Relaxed structures from a DFT study of gaseous InMe(NH3); name: ammine(methyl)indium

They can include metastable forms and fragments. An ion may have rearranged or come apart. Learned potentials proposed many of the starting structures.

The neutral form of InMe(NH3) (1 C, 6 H, 1 In and 1 N atoms, singlet), relaxed in ωB97X-D3(BJ):
9
pbc="F F F"
In 0.54 -1.762 -0.475
C -0.288 0.038 -1.536
H -0.361 -0.111 -2.619
H 0.341 0.922 -1.368
H -1.295 0.279 -1.172
N 0.299 -0.039 1.611
H 1.032 0.658 1.54
H -0.585 0.436 1.47
H 0.316 -0.421 2.549

The cation of InMe(NH3) (1 C, 6 H, 1 In and 1 N atoms, charge +1, doublet), relaxed in ωB97X-D3(BJ):
9
pbc="F F F"
In 1.038 -0.187 0.962
C 1.353 0.132 -1.194
H 0.797 -0.658 -1.699
H 0.951 1.121 -1.414
H 2.42 0.071 -1.391
N -1.353 -0.125 1.16
H -1.653 0.05 2.117
H -1.771 0.601 0.581
H -1.781 -1.005 0.878

The anion of InMe(NH3) (1 C, 6 H, 1 In and 1 N atoms, charge -1, doublet), relaxed in ωB97X-D3(BJ):
9
pbc="F F F"
In -0.51 0.506 1.823
C -0.26 1.466 -0.249
H -0.937 1.042 -1.002
H 0.768 1.408 -0.627
H -0.511 2.531 -0.15
N 0.446 -1.951 -0.136
H 1.105 -1.817 0.626
H -0.452 -2.141 0.298
H 0.352 -1.044 -0.583
